Relaxed structures from a DFT study of La in place of Hf paired with a vacancy of O at the 180° domain wall on (010) in polar orthorhombic (Pca21) Hf0.5Zr0.5O2

They can include metastable forms and reference structures, such as a clean host or a free molecule. Learned potentials proposed many of the starting structures, and made any amorphous part.

The defect with the wall at one place (Hf35LaO143Zr36, charge +1), relaxed in r2SCAN+rVV10:
215
Lattice="5.0629 5.2509 0 -5.0629 5.2509 0 -0.0001 0.0004 45.5355" pbc="T T T"
O -1.313 1.556 0.001
O 1.208 3.786 0.015
O -1.307 4.101 0.007
O 3.756 4.101 0.007
O -3.853 6.33 0.019
O 1.209 6.33 0.019
O -1.313 6.807 0.001
O 1.208 9.037 0.015
Hf 0.004 2.549 1.214
Zr -2.504 5.337 1.232
Zr 2.559 5.337 1.232
Hf 0.004 7.799 1.214
O 1.723 1.931 2.24
O 1.723 7.182 2.24
O -0.798 6.033 2.271
O 4.265 6.033 2.271
O -0.883 3.438 2.803
O -0.883 8.689 2.803
O -3.412 4.523 2.851
O 1.651 4.523 2.851
Zr -2.606 2.774 3.882
Zr 2.457 2.774 3.882
Hf -0.078 5.104 3.892
Hf -0.078 10.355 3.892
O -1.325 1.418 4.888
O -3.87 6.453 4.885
O 1.193 6.453 4.885
O -1.325 6.669 4.888
O 1.198 3.833 5.255
O -1.315 4.035 5.253
O 3.748 4.035 5.253
O 1.198 9.084 5.255
Hf -0.066 2.455 6.227
Zr -2.598 5.4 6.235
Zr 2.465 5.4 6.235
Hf -0.066 7.706 6.226
O 1.755 1.939 7.216
O -0.763 5.958 7.242
O 4.3 5.957 7.242
O 1.754 7.19 7.216
O -0.768 3.324 7.928
O -0.767 8.574 7.928
O -3.307 4.565 7.955
O 1.756 4.565 7.956
Zr -2.61 2.771 8.908
Zr 2.454 2.771 8.909
Hf -0.079 5.062 8.913
Hf -0.08 10.313 8.913
O -3.888 6.456 9.893
O 1.174 6.455 9.894
O -1.344 6.622 9.899
O 3.719 6.622 9.896
O 1.186 3.826 10.299
O -1.329 4 10.297
O 3.735 3.999 10.299
O 1.186 9.078 10.299
Hf -0.084 2.428 11.233
Zr -2.614 5.385 11.242
Zr 2.448 5.386 11.245
Hf -0.081 7.679 11.237
O 1.744 1.917 12.232
O 1.754 7.174 12.229
O -0.771 5.936 12.261
O 4.296 5.932 12.257
O -0.759 3.293 12.954
O 1.763 4.55 12.984
O -3.299 4.553 12.985
O -0.755 8.546 12.959
Zr -2.609 2.755 13.921
Zr 2.449 2.75 13.915
Hf -0.083 5.037 13.926
Hf -0.074 10.296 13.923
O -3.884 6.435 14.931
O 1.165 6.439 14.904
O -1.357 6.602 14.922
O 3.715 6.602 14.914
O 1.19 3.798 15.325
O -1.331 3.987 15.312
O 3.736 3.976 15.309
O 1.19 9.062 15.333
Zr 2.457 5.355 16.242
Hf -0.096 7.667 16.232
Hf -0.086 2.4 16.262
Zr -2.618 5.364 16.271
O 1.721 7.138 17.228
O 1.711 1.879 17.328
O -0.778 5.941 17.281
O 4.306 5.892 17.264
O -0.791 3.302 17.935
O 1.778 4.526 17.991
O -0.737 8.546 17.982
O -3.29 4.572 18.052
Hf -0.034 5.026 18.897
Zr 2.404 7.95 18.892
Zr 2.499 2.726 18.976
Hf -0.075 10.276 18.972
O 3.711 6.593 19.793
O 1.185 6.383 19.963
O -1.324 6.56 19.963
O 1.178 3.731 20.323
O -1.324 3.914 20.266
O 3.735 3.955 20.322
O -3.856 6.437 20.257
O 1.196 8.989 20.344
Hf -0.231 2.429 21.186
Zr -2.505 5.194 21.246
Zr 2.436 5.313 21.327
Hf -0.062 7.627 21.354
O 4.228 5.93 22.088
O -0.782 5.851 22.335
O 1.728 7.1 22.388
O 1.767 4.305 22.962
O -3.082 4.603 23.011
O -0.889 8.408 22.98
O -0.609 3.084 23.057
Hf 0.082 5.09 24.035
La -0.007 0.065 24.07
Zr -2.521 2.7 24.137
Zr 2.661 2.785 24.35
O 1.393 6.317 25.025
O -1.318 4.214 25.245
O 1.175 3.803 25.355
O 3.643 4.152 25.425
O -1.103 6.756 25.372
O 1.252 8.911 25.394
O -1.329 1.596 25.519
O -3.651 6.606 25.453
Hf -0.068 2.785 26.63
Zr -2.562 5.196 26.589
Zr 2.348 5.313 26.634
Hf -0.136 8.083 26.69
O -1.76 3.465 27.633
O -4.322 4.579 27.616
O 0.699 4.553 27.631
O 3.263 3.481 27.686
O 0.943 7.058 28.028
O -1.659 6.141 28.148
O 0.805 1.904 28.213
O 3.38 6.089 28.203
Hf -0.006 0.211 29.284
Hf -0.018 5.457 29.285
Zr -2.552 7.797 29.301
Zr 2.557 7.789 29.267
O 1.218 9.117 30.227
O 1.215 3.888 30.255
O -1.292 4.123 30.25
O 3.769 4.126 30.275
O -1.274 1.479 30.621
O -3.822 6.512 30.628
O 1.238 6.526 30.568
O -1.274 6.722 30.604
Hf -0.025 2.841 31.638
Zr -2.563 5.138 31.64
Zr 2.495 5.154 31.635
Hf -0.028 8.099 31.625
O -1.854 3.341 32.58
O 3.204 3.344 32.581
O -4.389 4.579 32.607
O 0.667 4.588 32.607
O 0.683 1.945 33.292
O -1.832 5.977 33.309
O 3.233 5.974 33.314
O 0.694 7.189 33.273
Hf -0.015 0.205 34.318
Hf -0.015 5.459 34.317
Zr -2.546 7.757 34.308
Zr 2.517 7.753 34.308
O 1.229 3.886 35.26
O -1.285 4.064 35.258
O 3.778 4.065 35.261
O 1.229 9.134 35.26
O -1.274 1.433 35.66
O -3.819 6.512 35.657
O 1.243 6.514 35.654
O -1.274 6.686 35.657
Hf -0.02 2.824 36.641
Zr -2.553 5.117 36.645
Zr 2.509 5.117 36.646
Hf -0.02 8.075 36.642
O -1.854 3.322 37.601
O -4.392 4.561 37.63
O 0.67 4.562 37.629
O -1.854 8.574 37.602
O 0.664 1.929 38.313
O -1.853 5.949 38.337
O 3.21 5.948 38.339
O 0.666 7.179 38.312
Hf -0.034 0.18 39.328
Hf -0.034 5.431 39.328
Zr -2.565 7.738 39.319
Zr 2.498 7.738 39.319
O 1.215 3.851 40.304
O -1.298 4.054 40.302
O 3.765 4.054 40.302
O 1.215 9.102 40.304
O -1.294 1.435 40.671
O -3.839 6.467 40.667
O 1.224 6.467 40.667
O -1.294 6.686 40.67
Hf -0.022 2.783 41.663
Zr -2.557 5.113 41.673
Zr 2.506 5.113 41.672
Hf -0.022 8.034 41.663
O -1.748 3.366 42.707
O -1.748 8.617 42.707
O -4.277 4.446 42.755
O 0.786 4.446 42.755
O 0.697 1.852 43.284
O -1.824 5.957 43.315
O 3.239 5.957 43.315
O 0.697 7.103 43.284
Zr 2.402 2.551 44.321
Hf -0.106 5.338 44.34
Hf 4.957 5.338 44.34
Zr 2.402 7.801 44.321

The defect with the wall at one place (Hf35LaO143Zr36, charge +1), relaxed in r2SCAN+rVV10:
215
Lattice="5.0629 5.2509 0 -5.0629 5.2509 0 -0.0001 0.0004 45.5355" pbc="T T T"
O 1.206 3.777 0.004
O -1.305 4.093 0.021
O 3.758 4.093 0.021
O -3.861 6.322 0.025
O 1.202 6.322 0.025
O 1.206 9.028 0.004
Hf -0.006 2.551 1.21
Zr -2.501 5.34 1.231
Zr 2.562 5.34 1.231
Hf -0.006 7.802 1.21
O 1.723 1.949 2.237
O 1.723 7.199 2.237
O -0.803 6.048 2.273
O 4.26 6.048 2.273
O -0.879 3.453 2.805
O -0.879 8.704 2.805
O -3.411 4.542 2.853
O 1.652 4.542 2.853
Zr -2.607 2.792 3.877
Zr 2.456 2.792 3.877
Hf -0.078 5.122 3.893
Hf -0.078 10.373 3.893
O -1.325 1.441 4.889
O -3.872 6.476 4.887
O 1.191 6.476 4.887
O -1.325 6.692 4.889
O 1.2 3.856 5.256
O -1.314 4.058 5.255
O 3.749 4.058 5.254
O 1.2 9.107 5.256
Hf -0.066 2.482 6.228
Zr -2.597 5.427 6.233
Zr 2.466 5.427 6.233
Hf -0.067 7.733 6.227
O 1.756 1.968 7.218
O -0.765 5.989 7.245
O 4.299 5.988 7.244
O 1.755 7.219 7.218
O -0.764 3.356 7.931
O -0.764 8.607 7.931
O -3.306 4.598 7.957
O 1.758 4.598 7.958
Zr -2.608 2.807 8.907
Zr 2.456 2.807 8.908
Hf -0.076 5.098 8.914
Hf -0.077 10.349 8.915
O 1.176 1.244 9.897
O -1.342 1.411 9.899
O 1.175 6.495 9.898
O -1.341 6.662 9.902
O 1.19 3.866 10.302
O -1.326 4.04 10.3
O 3.737 4.039 10.301
O 1.19 9.118 10.302
Hf -0.082 2.472 11.236
Zr -2.611 5.428 11.242
Zr 2.451 5.429 11.245
Hf -0.079 7.723 11.24
O 1.747 1.963 12.237
O 1.758 7.22 12.233
O -0.77 5.984 12.267
O 4.298 5.98 12.261
O -0.754 3.342 12.96
O -3.296 4.602 12.989
O 1.765 4.6 12.989
O -0.751 8.596 12.963
Zr -2.606 2.807 13.922
Zr 2.453 2.804 13.916
Hf -0.079 5.09 13.931
Hf -0.069 10.348 13.926
O 1.182 1.241 14.937
O -1.344 1.406 14.919
O 1.168 6.495 14.909
O -1.353 6.66 14.928
O 1.196 3.855 15.332
O -1.328 4.043 15.319
O 3.74 4.034 15.314
O 1.195 9.119 15.337
Zr 2.462 5.416 16.244
Hf -0.092 7.729 16.238
Hf -0.081 2.458 16.266
Zr -2.613 5.425 16.272
O 1.731 7.202 17.229
O 1.72 1.943 17.338
O -0.768 6 17.282
O 4.308 5.955 17.27
O -0.775 3.364 17.943
O 1.779 4.591 18.004
O -0.731 8.61 17.992
O -3.285 4.636 18.053
Zr -2.657 2.774 18.893
Hf -0.032 5.096 18.898
Zr 2.494 2.809 18.986
Hf -0.07 10.349 18.981
O -1.351 1.414 19.803
O -1.324 6.633 19.949
O 1.19 6.464 19.951
O 1.216 1.27 20.268
O -1.325 3.986 20.255
O 3.733 4.044 20.324
O 1.189 3.819 20.375
O 1.2 9.079 20.355
Hf -0.233 2.506 21.194
Zr -2.476 5.278 21.25
Zr 2.43 5.412 21.344
Hf -0.059 7.687 21.332
O 4.234 6.028 22.102
O -0.689 5.883 22.272
O 1.761 7.234 22.357
O -0.959 8.441 22.937
O -0.593 3.24 23.046
O -3.025 4.695 23.039
O 1.813 4.493 23.073
La 5.001 5.206 24.031
Zr -2.524 2.828 24.119
Hf -0.003 5.142 24.081
Zr 2.565 2.907 24.34
O 1.357 1.409 25.145
O 1.281 6.5 25.053
O -1.19 6.698 25.081
O -1.329 1.588 25.252
O -1.261 4.138 25.385
O 1.202 3.985 25.521
O 1.31 9.078 25.504
O 3.708 3.971 25.615
Hf -0.011 2.574 26.534
Zr -2.524 5.434 26.515
Hf 0.003 7.76 26.516
Zr 2.483 5.494 26.56
O 1.723 1.952 27.545
O -0.794 6.073 27.546
O -0.787 0.83 27.559
O 1.705 7.184 27.557
O -0.801 3.472 28.103
O -3.295 4.607 28.143
O 1.762 4.599 28.171
O -0.727 8.663 28.153
Zr 2.596 2.747 29.189
Zr -2.482 2.753 29.205
Hf 0.021 5.208 29.215
Hf 0.027 10.447 29.193
O -1.247 1.505 30.338
O -1.246 6.742 30.35
O 1.2 3.719 30.369
O -1.308 4.205 30.407
O 3.756 4.21 30.411
O -3.803 6.421 30.384
O 1.261 6.427 30.385
O 1.209 8.975 30.377
Hf -0.083 2.702 31.615
Zr -2.666 5.176 31.649
Zr 2.399 5.171 31.648
Hf -0.085 7.96 31.618
O -1.805 3.312 32.619
O -1.808 8.562 32.62
O 0.725 4.436 32.668
O 0.725 9.687 32.672
O 0.838 1.763 33.153
O -1.694 5.986 33.21
O 3.37 5.987 33.204
O 0.834 7.016 33.153
Hf -0.009 0.124 34.3
Hf -0.009 5.374 34.298
Zr -2.542 7.711 34.28
Zr 2.521 7.713 34.276
O 1.22 3.794 35.271
O -1.296 4.034 35.266
O 3.767 4.034 35.266
O 1.221 9.046 35.272
O -1.284 1.395 35.623
O -3.831 6.437 35.623
O 1.232 6.437 35.622
O -1.283 6.645 35.626
Hf -0.032 2.762 36.636
Zr -2.564 5.069 36.642
Zr 2.498 5.069 36.642
Hf -0.031 8.013 36.636
O -1.847 3.279 37.606
O 0.675 4.503 37.633
O -1.847 8.53 37.606
O 0.675 9.753 37.633
O 0.68 1.87 38.297
O -1.841 5.909 38.324
O 3.222 5.909 38.323
O 0.68 7.121 38.297
Hf -0.034 0.133 39.319
Hf -0.034 5.383 39.319
Zr -2.567 7.695 39.312
Zr 2.496 7.695 39.312
O 1.214 3.806 40.304
O -1.3 4.016 40.302
O 3.762 4.017 40.302
O 1.214 9.057 40.304
O -1.296 1.397 40.664
O -3.843 6.423 40.662
O 1.22 6.423 40.662
O -1.296 6.648 40.664
Hf -0.025 2.745 41.656
Zr -2.558 5.078 41.672
Zr 2.505 5.078 41.672
Hf -0.025 7.996 41.656
O -1.743 3.333 42.708
O -1.743 8.584 42.708
O 0.788 4.407 42.758
O 0.788 9.658 42.758
O 0.701 1.815 43.276
O -1.825 5.925 43.314
O 3.238 5.925 43.314
O 0.701 7.066 43.276
Zr 2.392 2.531 44.315
Hf -0.102 5.316 44.338
Hf 4.961 5.316 44.338
Zr 2.392 7.782 44.315
O -1.315 1.549 45.528
O -1.315 6.8 45.528
